Relaxed structures from a DFT study of Mn on Ga's site at the As core of the 90° Shockley partial in GaAs (F-43m)

They can include metastable forms and reference structures, such as a clean host or a free molecule. Learned potentials proposed many of the starting structures, and made any amorphous part.

The defect in the dipole's cell (As288Ga287Mn, net moment 4 μB), relaxed in r2SCAN:
576
Lattice="19.6274 -19.6999 0.0151 21.968 19.6999 -0.0305 0 0 16.0337" pbc="T T T"
Ga 22.715 -15.991 0.009
As 22.619 -13.535 0.006
Ga 17.987 -12.717 0.009
As 17.964 -10.254 0.007
As 10.979 -10.248 0.021
Ga 20.284 -9.435 0.005
As 20.325 -6.976 0.005
As 27.21 -6.981 0.001
Ga 22.643 -6.151 0.002
Ga 29.516 -6.183 0.02
Ga 8.598 -6.117 0.016
Ga 15.704 -6.142 0
As 36.24 -3.817 -0.002
As 8.507 -3.657 0.016
As 22.77 -3.691 0
As 29.59 -3.727 0.013
Ga 3.812 -2.865 0.013
Ga 18.192 -2.87 0.001
As 18.53 -0.425 0.001
Ga 1.107 0.419 0.016
As 35.406 2.798 -0.016
As 21.142 2.869 -0.005
As 14.354 3 -0.007
Ga 16.642 3.75 -0.002
Ga 23.475 3.707 -0.009
As 30.589 6.138 0.038
As 16.71 6.183 0.006
As 23.584 6.162 -0.004
Ga 19.006 6.987 -0.002
Ga 25.915 6.977 -0.001
Ga 32.933 6.961 -0.003
As 12.133 9.412 -0.011
As 19.026 9.432 0.004
As 25.948 9.44 -0.003
Ga 14.431 10.207 0.026
Ga 21.323 10.262 -0.006
Ga 28.272 10.267 0.009
As 21.284 12.717 -0.009
As 28.247 12.732 -0.007
Ga 16.695 13.451 -0.003
Ga 23.585 13.543 -0.013
As 23.476 15.999 -0.022
Ga 18.853 16.795 -0.017
As 3.455 -0.413 0.07
Ga 7.901 0.414 0.062
Ga 30.582 3.657 0.055
As 14.406 12.642 0.067
Ga 31.905 -2.973 0.239
Ga 13.892 0.617 0.258
As 32.492 -0.607 0.796
Ga 11.633 0.615 1.314
As 34.773 -0.647 1.776
Ga 12.178 -6.054 1.944
As 12.239 -3.569 1.856
As 28.807 -0.47 1.943
Ga 24.333 0.426 1.926
As 10.965 2.934 1.898
Ga 8.7 7.016 1.948
As 16.967 -16.821 2.004
Ga 19.271 -15.987 2.011
As 19.162 -13.534 2.01
As 26.041 -13.501 1.989
Ga 14.46 -12.753 2.012
Ga 21.467 -12.713 2.008
As 14.463 -10.266 2.007
As 21.437 -10.259 2.006
As 28.306 -10.255 1.99
Ga 30.615 -9.503 2.003
Ga 9.816 -9.389 2.029
Ga 16.797 -9.437 2.013
Ga 23.739 -9.43 2.006
As 30.61 -7.079 2.009
As 16.84 -6.967 2.018
As 23.772 -6.979 2.005
As 9.829 -6.896 2.016
Ga 19.178 -6.154 2.011
Ga 26.078 -6.169 2
As 5.025 -3.667 2.025
As 19.308 -3.693 2.016
As 26.174 -3.714 1.996
Ga 35.123 -3.063 2.026
Ga 21.647 -2.859 2
Ga 28.481 -2.924 2.006
Ga 14.681 -2.816 1.98
As 21.974 -0.411 1.982
Ga 17.494 0.417 2.027
Ga 39.273 0.426 1.969
As 4.233 2.876 1.998
As 17.715 2.87 2.003
As 24.636 2.873 1.985
Ga 34.132 3.551 1.998
Ga 20.021 3.698 2.001
Ga 27.011 3.669 1.99
Ga 6.486 3.76 1.961
Ga 13.21 3.822 1.972
As 27.087 6.142 1.999
As 34.094 6.063 1.99
As 13.268 6.239 2.003
As 20.129 6.151 2.002
Ga 15.575 6.983 2.011
Ga 22.438 6.986 2
Ga 29.43 6.96 2.044
As 15.582 9.417 2.026
As 22.474 9.444 2
As 29.458 9.446 2.017
Ga 17.875 10.232 2.011
Ga 24.788 10.271 2
As 17.838 12.676 2.012
As 24.763 12.733 1.995
Ga 20.119 13.521 1.998
Ga 27.079 13.571 2
As 20.011 15.973 1.986
Ga 22.288 16.815 1.981
As 21.966 19.272 1.983
Ga 32.901 -6.31 2.121
Ga 7.345 -2.797 2.061
As 15.195 -0.401 2.062
Ga 4.641 0.43 2.061
As 31.688 2.77 2.118
As 32.867 -3.888 2.25
As 7.029 -0.342 2.2
Ga 31.062 0.37 2.481
As 11.753 -0.362 3.649
Ga 11.182 -2.757 3.915
As 38.09 -0.435 3.921
Ga 27.653 0.405 3.893
Ga 35.704 0.401 3.885
Ga 9.855 3.809 3.928
As 9.843 6.237 3.945
As 20.431 -16.823 4.015
Ga 22.72 -15.99 4.018
As 15.669 -13.547 4.012
As 22.612 -13.541 4.013
Ga 17.99 -12.721 4.013
Ga 24.903 -12.717 4.008
As 10.98 -10.265 4.024
As 17.968 -10.261 4.012
As 24.863 -10.272 4.008
Ga 27.159 -9.474 3.999
Ga 13.302 -9.393 4.003
Ga 20.287 -9.441 4.01
As 20.328 -6.983 4.01
As 27.161 -7.041 4.006
As 13.324 -6.901 3.983
Ga 29.471 -6.328 4.012
Ga 22.642 -6.153 4.007
Ga 15.681 -6.113 4.019
Ga 8.673 -6.006 4.026
As 29.463 -3.914 4.001
As 36.251 -3.787 4.047
As 22.763 -3.698 4.002
As 15.778 -3.645 4.029
As 8.698 -3.496 4.029
Ga 3.787 -2.876 4.018
Ga 18.162 -2.852 4.016
Ga 25.08 -2.874 3.996
As 3.449 -0.421 4.016
As 25.349 -0.421 3.969
Ga 1.126 0.424 3.994
Ga 20.87 0.42 4.016
As 28.148 2.83 4.02
As 35.408 2.847 3.989
As 14.286 2.876 3.96
As 21.153 2.87 4.001
As 7.571 2.999 3.988
Ga 16.583 3.686 4.002
Ga 23.487 3.702 3.992
Ga 37.741 3.692 3.974
As 16.682 6.138 4.013
As 23.595 6.164 3.999
Ga 32.938 6.938 4.003
Ga 12.136 7.02 4.005
Ga 18.984 6.957 4.006
Ga 25.926 6.988 3.999
As 12.129 9.445 4.011
As 19.015 9.407 4.009
As 25.969 9.459 4
Ga 14.442 10.189 4.042
Ga 21.311 10.248 4.005
Ga 28.298 10.307 4.011
As 21.276 12.704 4.001
As 28.305 12.791 3.999
Ga 16.697 13.467 4.027
Ga 23.575 13.532 3.996
As 23.46 15.987 3.987
Ga 18.859 16.813 3.985
As 18.516 -0.408 4.069
Ga 14.055 0.408 4.052
Ga 30.574 3.61 4.119
As 30.592 6.101 4.069
As 14.428 12.613 4.085
Ga 31.677 -3.045 4.246
Ga 8.06 0.612 4.274
As 31.145 -0.644 4.797
Ga 10.314 0.608 5.34
As 28.839 -0.622 5.767
As 34.783 -0.486 5.933
Ga 39.254 0.417 5.93
As 10.939 2.929 5.91
As 16.953 -16.827 6.015
Ga 19.263 -15.996 6.019
As 19.154 -13.541 6.021
As 26.04 -13.5 6.025
Ga 14.502 -12.707 6.017
Ga 21.461 -12.722 6.02
As 21.428 -10.267 6.018
As 28.308 -10.256 6.004
As 14.482 -10.237 6.005
Ga 30.611 -9.48 6.032
Ga 9.817 -9.398 6.028
Ga 16.813 -9.427 6.014
Ga 23.73 -9.442 6.011
As 30.606 -7.052 6.04
As 16.853 -6.966 6.009
As 23.755 -6.993 6.013
As 9.828 -6.904 6.027
Ga 19.187 -6.153 6.012
Ga 26.061 -6.202 6.012
Ga 12.174 -6.058 6.007
As 26.128 -3.757 6.011
As 5.002 -3.693 6.013
As 19.316 -3.698 6.008
As 12.229 -3.567 6.004
Ga 28.428 -3.028 5.989
Ga 35.083 -2.95 6.023
Ga 21.654 -2.865 6.008
Ga 7.312 -2.817 6.013
As 21.98 -0.418 6.013
Ga 4.477 0.427 6.046
Ga 24.301 0.438 5.991
As 4.229 2.884 6.01
As 17.694 2.864 6.011
As 24.618 2.883 6.005
Ga 13.232 3.72 5.972
Ga 20.014 3.685 6.003
Ga 26.977 3.698 5.996
Ga 34.234 3.681 6.034
Ga 6.493 3.762 6.018
As 20.124 6.142 6.009
As 34.15 6.147 6.009
As 13.256 6.166 5.994
As 27.076 6.161 6.01
Ga 8.705 7.008 5.966
Ga 15.557 6.957 6.02
Ga 22.435 6.974 6.002
Ga 29.42 6.973 6.044
As 15.577 9.395 6.042
As 22.471 9.433 6.006
As 29.455 9.453 6.019
Ga 17.873 10.213 6.015
Ga 24.785 10.258 6.002
As 17.847 12.656 6.017
As 24.754 12.718 5.998
Ga 20.122 13.525 6.004
Ga 27.067 13.552 5.995
As 20.014 15.983 5.993
Ga 22.293 16.825 5.991
As 21.982 19.284 5.966
Ga 32.904 -6.293 6.096
Ga 14.641 -2.787 6.056
As 6.766 -0.403 6.096
Ga 17.328 0.421 6.069
As 31.905 2.822 6.147
As 32.87 -3.861 6.178
As 14.931 -0.336 6.196
Ga 32.554 0.438 6.471
As 10.193 -0.39 7.654
Ga 10.822 -2.782 7.915
As 25.495 -0.419 7.934
Ga 27.888 0.42 7.896
Ga 35.927 0.381 7.895
Ga 9.869 3.778 7.93
As 20.426 -16.823 8.026
Ga 22.716 -15.991 8.027
As 15.673 -13.535 8.027
As 22.618 -13.536 8.024
Ga 17.993 -12.712 8.027
Ga 24.9 -12.675 8.017
As 10.979 -10.255 8.037
As 17.966 -10.251 8.024
As 24.877 -10.233 8.017
Ga 13.311 -9.42 8.014
Ga 20.285 -9.434 8.022
Ga 27.182 -9.433 8.008
As 20.324 -6.976 8.022
As 27.204 -6.987 8.018
As 13.354 -6.944 7.99
Ga 22.642 -6.152 8.019
Ga 29.51 -6.196 8.038
Ga 8.598 -6.117 8.031
Ga 15.703 -6.143 8.017
As 36.233 -3.8 8.01
As 8.507 -3.657 8.033
As 15.83 -3.685 8.013
As 22.764 -3.692 8.017
As 29.567 -3.74 8.033
Ga 3.814 -2.864 8.029
Ga 18.191 -2.871 8.018
Ga 25.085 -2.862 8.011
As 18.529 -0.426 8.017
As 38.23 -0.44 7.966
Ga 1.113 0.421 8.032
Ga 20.853 0.421 8
As 35.438 2.819 8.024
As 7.623 2.888 8
As 21.14 2.869 8.011
As 28.181 2.86 7.978
As 14.354 2.999 8.01
Ga 16.642 3.749 8.016
Ga 23.472 3.707 8.006
Ga 37.747 3.704 8.006
As 30.596 6.107 8.042
As 9.838 6.209 7.965
As 16.71 6.182 8.025
As 23.581 6.162 8.011
Ga 12.137 6.983 7.996
Ga 19.006 6.984 8.015
Ga 25.911 6.978 8.014
Ga 32.936 6.951 8.017
As 12.133 9.412 8.006
As 19.028 9.428 8.02
As 25.947 9.441 8.012
Ga 14.432 10.203 8.045
Ga 21.324 10.261 8.011
Ga 28.271 10.27 8.02
As 21.286 12.716 8.008
As 28.247 12.734 8.007
Ga 16.692 13.459 8.011
Ga 23.587 13.543 8.004
As 23.48 15.999 7.994
Ga 18.852 16.795 7.999
As 3.46 -0.412 8.087
Ga 7.901 0.414 8.08
Ga 30.589 3.617 8.101
As 14.407 12.64 8.089
Ga 31.881 -3.015 8.239
Ga 13.892 0.617 8.276
As 32.435 -0.625 8.748
Ga 11.635 0.615 9.331
As 34.727 -0.621 9.776
As 12.24 -3.568 9.872
Ga 24.325 0.427 9.949
As 10.966 2.934 9.915
As 16.973 -16.82 10.031
Ga 19.276 -15.986 10.032
As 19.163 -13.534 10.029
As 26.041 -13.501 10.007
Ga 14.461 -12.752 10.033
Ga 21.468 -12.713 10.026
As 14.463 -10.265 10.026
As 21.437 -10.258 10.024
As 28.306 -10.255 10.008
Ga 30.616 -9.503 10.02
Ga 9.816 -9.388 10.043
Ga 16.797 -9.437 10.031
Ga 23.739 -9.431 10.024
As 30.608 -7.078 10.028
As 16.84 -6.967 10.035
As 23.77 -6.979 10.022
As 9.829 -6.895 10.031
Ga 19.177 -6.154 10.029
Ga 26.076 -6.17 10.019
Ga 12.178 -6.054 9.961
As 5.026 -3.667 10.042
As 19.307 -3.694 10.034
As 26.17 -3.715 10.014
Ga 35.107 -3.041 10.029
Ga 21.646 -2.86 10.019
Ga 28.476 -2.926 10.035
Ga 14.681 -2.815 9.997
As 28.783 -0.471 9.953
As 21.969 -0.411 10
Ga 17.495 0.416 10.045
Ga 39.28 0.429 9.984
As 4.233 2.876 10.016
As 17.715 2.87 10.021
As 24.632 2.875 9.999
Ga 34.137 3.554 10.033
Ga 20.022 3.697 10.019
Ga 27.005 3.674 10.009
Ga 6.485 3.761 9.979
Ga 13.21 3.822 9.989
As 27.084 6.146 10.01
As 34.095 6.064 10.014
As 13.268 6.239 10.021
As 20.13 6.15 10.02
Ga 8.7 7.016 9.965
Ga 15.575 6.984 10.029
Ga 22.438 6.985 10.018
Ga 29.428 6.966 10.042
As 15.582 9.418 10.046
As 22.474 9.443 10.017
As 29.457 9.449 10.021
Ga 17.875 10.232 10.024
Ga 24.789 10.271 10.016
As 17.839 12.676 10.022
As 24.764 12.733 10.011
Ga 20.121 13.52 10.013
Ga 27.08 13.571 10.016
As 20.013 15.973 10
Ga 22.29 16.815 9.995
As 21.971 19.272 9.996
Ga 32.895 -6.3 10.136
Ga 7.346 -2.796 10.078
As 15.197 -0.401 10.079
Ga 4.643 0.43 10.079
As 7.03 -0.341 10.218
As 31.69 2.769 10.155
As 32.856 -3.874 10.264
Ga 31.03 0.376 10.484
As 11.755 -0.362 11.665
Ga 11.183 -2.756 11.931
As 38.093 -0.437 11.924
Ga 27.656 0.411 11.917
Ga 35.699 0.382 11.945
Ga 9.855 3.808 11.946
As 20.433 -16.823 12.035
Ga 22.722 -15.989 12.036
As 15.666 -13.551 12.032
As 22.613 -13.54 12.031
Ga 17.987 -12.723 12.031
Ga 24.904 -12.716 12.025
As 10.98 -10.256 12.04
As 17.967 -10.262 12.03
As 24.864 -10.271 12.026
Ga 27.16 -9.471 12.017
Ga 13.302 -9.388 12.021
Ga 20.286 -9.442 12.028
As 20.328 -6.984 12.027
As 27.163 -7.039 12.023
As 13.325 -6.898 12
Ga 29.472 -6.322 12.031
Ga 22.642 -6.153 12.025
Ga 15.681 -6.112 12.037
Ga 8.673 -6.005 12.042
As 29.476 -3.91 12.02
As 36.251 -3.791 12.041
As 22.765 -3.697 12.021
As 15.779 -3.644 12.047
As 8.698 -3.495 12.046
Ga 3.787 -2.877 12.034
Ga 18.162 -2.851 12.034
Ga 25.083 -2.872 12.017
As 3.449 -0.422 12.033
As 25.351 -0.418 11.987
Ga 1.127 0.424 12.011
Ga 20.872 0.42 12.037
As 28.145 2.842 12.03
As 35.394 2.833 12.026
As 14.286 2.876 11.977
As 21.153 2.87 12.019
As 7.571 2.999 12.006
Ga 16.584 3.687 12.019
Ga 23.487 3.702 12.01
Ga 37.727 3.686 11.998
As 16.682 6.139 12.03
As 9.844 6.237 11.963
As 23.597 6.164 12.016
Ga 32.934 6.949 12.023
Ga 12.136 7.021 12.023
Ga 18.984 6.959 12.023
Ga 25.928 6.989 12.015
As 12.129 9.446 12.029
As 19.015 9.409 12.024
As 25.97 9.46 12.015
Ga 21.312 10.248 12.021
Ga 28.3 10.306 12.023
As 21.276 12.704 12.017
As 28.306 12.791 12.014
Ga 16.695 13.468 12.032
Ga 23.575 13.532 12.012
As 23.459 15.987 12.003
Ga 18.857 16.812 11.996
As 18.517 -0.408 12.088
Ga 14.056 0.407 12.068
Ga 30.558 3.665 12.138
As 30.58 6.139 12.065
Ga 14.439 10.199 12.058
As 14.422 12.625 12.103
Ga 31.677 -2.995 12.257
Ga 8.06 0.612 12.292
As 31.217 -0.598 12.779
Ga 10.313 0.608 13.353
As 28.882 -0.613 13.759
As 34.762 -0.554 13.945
Ga 39.249 0.411 13.944
As 10.94 2.928 13.927
As 16.947 -16.833 14.032
Ga 19.257 -15.999 14.036
As 19.153 -13.543 14.038
As 26.041 -13.499 14.042
Ga 14.493 -12.708 14.034
Ga 21.46 -12.722 14.037
As 21.429 -10.266 14.035
As 28.309 -10.255 14.021
As 14.481 -10.236 14.022
Ga 30.611 -9.476 14.049
Ga 9.817 -9.393 14.045
Ga 16.811 -9.426 14.031
Ga 23.731 -9.44 14.028
As 16.854 -6.965 14.027
As 23.759 -6.991 14.03
As 9.828 -6.9 14.044
Ga 19.188 -6.153 14.03
Ga 26.066 -6.195 14.029
Ga 12.175 -6.055 14.024
As 26.142 -3.75 14.028
As 5.002 -3.696 14.031
As 19.317 -3.697 14.026
As 12.229 -3.565 14.021
Ga 28.444 -3.01 14.004
Ga 35.113 -2.967 14.034
Ga 21.655 -2.864 14.026
Ga 7.311 -2.817 14.03
As 21.987 -0.418 14.033
Ga 24.311 0.436 14.014
As 4.229 2.884 14.027
As 17.696 2.864 14.028
As 24.618 2.883 14.022
Ga 13.232 3.721 13.989
Ga 20.016 3.686 14.021
Ga 26.976 3.699 14.013
Ga 34.155 3.675 14.044
Ga 6.494 3.763 14.035
As 20.125 6.144 14.026
As 34.143 6.15 14.025
As 13.256 6.166 14.01
As 27.076 6.163 14.027
Ga 8.705 7.009 13.983
Ga 15.556 6.96 14.035
Ga 22.437 6.975 14.02
As 22.471 9.433 14.023
As 29.453 9.461 14.036
Ga 17.872 10.216 14.029
Ga 24.786 10.257 14.02
As 17.844 12.658 14.028
As 24.754 12.718 14.015
Ga 20.119 13.525 14.019
Ga 27.068 13.548 14.013
As 20.01 15.982 14.007
Ga 22.289 16.824 14.006
As 21.98 19.283 13.98
As 30.608 -7.049 14.057
Ga 32.898 -6.265 14.115
Ga 14.641 -2.786 14.073
As 6.763 -0.403 14.112
Ga 4.475 0.426 14.065
Ga 17.328 0.421 14.086
As 31.811 2.866 14.121
Ga 29.419 6.984 14.061
As 15.576 9.399 14.057
As 32.875 -3.836 14.193
As 14.932 -0.335 14.213
Mn 32.573 0.519 14.555
As 10.194 -0.39 15.669
Ga 10.822 -2.782 15.931
Ga 27.929 0.418 15.894
Ga 35.912 0.35 15.878
Ga 9.869 3.778 15.945
As 20.425 -16.825 16.041
As 15.666 -13.543 16.04
Ga 24.901 -12.674 16.034
As 24.879 -10.231 16.034
Ga 13.312 -9.416 16.031
Ga 27.184 -9.428 16.024
As 13.355 -6.941 16.007
As 15.83 -3.684 16.03
Ga 25.092 -2.857 16.024
As 25.52 -0.417 15.953
As 38.23 -0.443 15.983
Ga 20.855 0.421 16.017
As 7.624 2.887 16.016
As 28.183 2.865 15.994
Ga 37.718 3.692 16.014
As 9.838 6.209 15.981
Ga 12.137 6.983 16.012
